Relaxed structures: Fm-3m LiCl(100) on Pnma SrCO3(101)

4 cells of LiCl(100) on 1 of SrCO3(101), with [001] along [010]; the film is strained by +1.1% and +0.5% in the plane and −0.3% along its normal. The learned potential PET-MAD placed the film on the substrate, for up to three pairs of terminations. DFT then relaxed up to 6 Å on each side of the interface, with the rest of the substrate held and the rest of the film rigid, and the same atoms of each slab alone.

The interface (16 C, 32 Cl, 32 Li, 48 O and 16 Sr atoms), relaxed in r2SCAN+rVV10:
144
Lattice="5.1074 0 0 0 10.2787 0 0 0 51.84" pbc="T T F"
O 2.699 10.059 6.648
O 4.949 10.053 6.653
C 3.825 0.295 6.969
Sr 1.27 1.914 7.131
O 0.164 4.204 7.476
O 2.385 4.184 7.501
O 3.827 1.422 7.63
C 1.277 4.77 7.75
Sr 1.274 8.334 7.787
O 1.282 5.925 8.359
O 3.829 7.765 8.487
Sr 3.829 5.321 9.271
C 3.829 8.764 9.292
O 1.277 1.886 9.565
O 2.717 9.292 9.672
O 4.94 9.289 9.676
Sr 3.83 1.368 10.23
C 1.278 3.012 10.198
O 2.391 3.546 10.548
O 0.164 3.553 10.535
O 2.717 6.633 11.425
O 4.944 6.63 11.429
C 3.831 7.151 11.81
Sr 1.277 8.806 11.759
O 0.158 0.875 12.296
O 2.395 0.875 12.296
O 3.831 8.241 12.501
Sr 1.277 4.817 12.568
C 1.277 1.408 12.669
O 3.831 4.31 13.35
O 1.277 2.426 13.461
C 3.831 5.328 14.143
Sr 3.831 1.919 14.243
O 1.277 8.774 14.311
O 2.712 5.861 14.516
O 4.949 5.861 14.516
C 1.277 9.864 15.002
Sr 3.831 8.209 15.053
O 0.158 0.116 15.377
O 2.395 0.116 15.377
O 2.712 3.217 16.272
O 4.949 3.217 16.272
C 3.831 3.748 16.647
Sr 1.277 5.403 16.596
O 0.158 7.751 17.133
O 2.395 7.751 17.133
O 3.831 4.838 17.338
Sr 1.277 1.415 17.405
C 1.277 8.283 17.506
O 3.831 0.907 18.188
O 1.277 9.302 18.298
C 3.831 1.925 18.98
O 1.277 5.37 19.148
Sr 3.831 8.794 19.081
O 2.712 2.458 19.353
O 4.949 2.458 19.353
Sr 3.821 4.81 19.881
C 1.278 6.452 19.85
O 0.168 6.988 20.22
O 2.396 6.968 20.238
O 4.973 10.075 21.056
O 2.747 10.033 21.21
Sr 1.291 1.973 21.419
C 3.876 0.316 21.476
O 0.145 4.39 21.898
O 2.366 4.292 22.013
O 3.891 1.441 22.108
C 1.25 4.86 22.345
Sr 1.302 8.248 22.343
O 1.26 5.85 23.164
O 3.835 7.656 23.183
Sr 3.779 5.27 23.906
C 3.874 8.706 23.942
O 1.43 1.721 24.012
O 4.937 9.412 23.996
Sr 3.895 1.31 24.588
C 1.341 2.894 24.565
O 0.209 3.467 24.594
O 2.814 9.077 24.581
O 2.408 3.419 25.078
Li 2.575 8.759 26.484
Cl 2.91 6.198 26.798
Li 2.597 3.663 27.058
Cl 0.264 8.77 27.28
Cl 2.835 0.993 27.36
Li 0.204 6.247 27.53
Cl 0.187 3.526 27.553
Li 0.371 0.967 27.769
Cl 0.258 6.184 29.906
Li 0.254 8.713 29.87
Li 2.834 0.973 29.992
Li 0.228 3.596 29.958
Cl 2.786 3.634 29.967
Cl 2.812 8.692 29.967
Cl 0.265 0.985 30.051
Li 2.812 6.189 30.072
Li 0.254 1.018 32.507
Cl 2.807 1.018 32.507
Cl 0.254 3.587 32.507
Li 2.807 3.587 32.507
Li 0.254 6.157 32.507
Cl 2.807 6.157 32.507
Cl 0.254 8.726 32.507
Li 2.807 8.726 32.507
Cl 0.254 1.018 35.04
Li 2.807 1.018 35.04
Li 0.254 3.587 35.04
Cl 2.807 3.587 35.04
Cl 0.254 6.157 35.04
Li 2.807 6.157 35.04
Li 0.254 8.726 35.04
Cl 2.807 8.726 35.04
Li 0.254 1.018 37.573
Cl 2.807 1.018 37.573
Cl 0.254 3.587 37.573
Li 2.807 3.587 37.573
Li 0.254 6.157 37.573
Cl 2.807 6.157 37.573
Cl 0.254 8.726 37.573
Li 2.807 8.726 37.573
Cl 0.254 1.018 40.107
Li 2.807 1.018 40.107
Li 0.254 3.587 40.107
Cl 2.807 3.587 40.107
Cl 0.254 6.157 40.107
Li 2.807 6.157 40.107
Li 0.254 8.726 40.107
Cl 2.807 8.726 40.107
Cl 2.807 1.016 42.612
Cl 0.253 3.585 42.612
Cl 2.807 6.155 42.612
Cl 0.253 8.725 42.612
Li 0.263 1.024 42.677
Li 2.817 3.594 42.677
Li 0.263 6.164 42.677
Li 2.817 8.733 42.677
Li 2.81 1.022 45.032
Li 0.256 3.592 45.032
Li 2.81 6.161 45.032
Li 0.256 8.731 45.032
Cl 0.256 1.017 45.206
Cl 2.81 3.587 45.206
Cl 0.256 6.156 45.206
Cl 2.81 8.726 45.206

The strained slab of Fm-3m LiCl(100) alone (32 Cl and 32 Li atoms), relaxed in r2SCAN+rVV10:
64
Lattice="5.1074 0 0 0 10.2787 0 0 0 32" pbc="T T F"
Cl 2.802 1.019 7.1
Cl 0.25 3.59 7.102
Cl 2.806 6.159 7.108
Cl 0.25 8.728 7.102
Li 0.247 1.044 7.283
Li 2.802 3.604 7.278
Li 0.249 6.195 7.28
Li 2.796 8.744 7.284
Li 2.804 1.023 9.619
Li 0.25 3.596 9.623
Li 2.801 6.158 9.617
Li 0.254 8.734 9.625
Cl 0.251 1.021 9.694
Cl 2.808 3.588 9.692
Cl 0.249 6.16 9.694
Cl 2.806 8.727 9.692
Li 0.251 1.021 12.201
Cl 2.804 1.021 12.201
Cl 0.251 3.591 12.201
Li 2.804 3.591 12.201
Li 0.251 6.16 12.201
Cl 2.804 6.16 12.201
Cl 0.251 8.73 12.201
Li 2.804 8.73 12.201
Cl 0.251 1.021 14.735
Li 2.804 1.021 14.735
Li 0.251 3.591 14.735
Cl 2.804 3.591 14.735
Cl 0.251 6.16 14.735
Li 2.804 6.16 14.735
Li 0.251 8.73 14.735
Cl 2.804 8.73 14.735
Li 0.251 1.021 17.268
Cl 2.804 1.021 17.268
Cl 0.251 3.591 17.268
Li 2.804 3.591 17.268
Li 0.251 6.16 17.268
Cl 2.804 6.16 17.268
Cl 0.251 8.73 17.268
Li 2.804 8.73 17.268
Cl 0.251 1.021 19.801
Li 2.804 1.021 19.801
Li 0.251 3.591 19.801
Cl 2.804 3.591 19.801
Cl 0.251 6.16 19.801
Li 2.804 6.16 19.801
Li 0.251 8.73 19.801
Cl 2.804 8.73 19.801
Cl 2.804 1.02 22.306
Cl 0.25 3.589 22.306
Cl 2.804 6.159 22.306
Cl 0.25 8.728 22.306
Li 0.26 1.028 22.372
Li 2.814 3.598 22.372
Li 0.26 6.167 22.372
Li 2.814 8.737 22.372
Li 2.807 1.026 24.726
Li 0.254 3.595 24.726
Li 2.807 6.165 24.726
Li 0.254 8.735 24.726
Cl 0.253 1.021 24.9
Cl 2.807 3.59 24.9
Cl 0.253 6.16 24.9
Cl 2.807 8.73 24.9
